Relaxed structures from a DFT study of a free-standing (101) film of 3 cation layers cut from tetragonal (P42/nmc) HfO2; indexed on a 3.6 × 3.6 × 5.2 Å cell, in-plane lattice relaxed, with areas as cut, bare

They can include metastable forms, forms that only their symmetry keeps from distorting, and reference structures, such as a clean host or a free molecule. Many lattices were held, and may come from another functional. Learned potentials proposed many of the starting structures, and made any amorphous part.

A film (12 Hf and 24 O atoms), relaxed in r2SCAN+rVV10 with the lattice free:
36
Lattice="6.8579 0.0027 0 3.4313 5.9449 0 0 0 21.8" pbc="T T F"
O 3.413 0.375 7.006
O 6.842 0.377 7.006
O 5.129 3.382 7.026
O 8.558 3.383 7.026
Hf 1.7 1.38 7.877
Hf 5.129 1.382 7.877
Hf 3.415 4.355 7.88
Hf 6.844 4.356 7.88
O 3.414 2.354 8.653
O 6.843 2.355 8.653
O 5.13 5.366 8.687
O 8.558 5.368 8.687
O 1.701 1.405 10.119
O 5.13 1.406 10.119
O 3.417 4.331 10.085
O 6.846 4.332 10.085
Hf 3.416 2.374 10.908
Hf 6.845 2.375 10.908
Hf 5.131 5.345 10.892
Hf 8.56 5.347 10.892
O 3.414 0.37 11.681
O 6.844 0.371 11.681
O 5.13 3.389 11.715
O 8.559 3.39 11.715
O 3.418 2.353 13.113
O 6.847 2.354 13.113
O 5.133 5.365 13.147
O 8.562 5.367 13.147
Hf 3.416 0.394 13.922
Hf 6.845 0.396 13.922
Hf 5.132 3.364 13.92
Hf 8.561 3.366 13.92
O 1.703 1.399 14.794
O 5.132 1.4 14.794
O 3.418 4.338 14.774
O 6.847 4.339 14.774
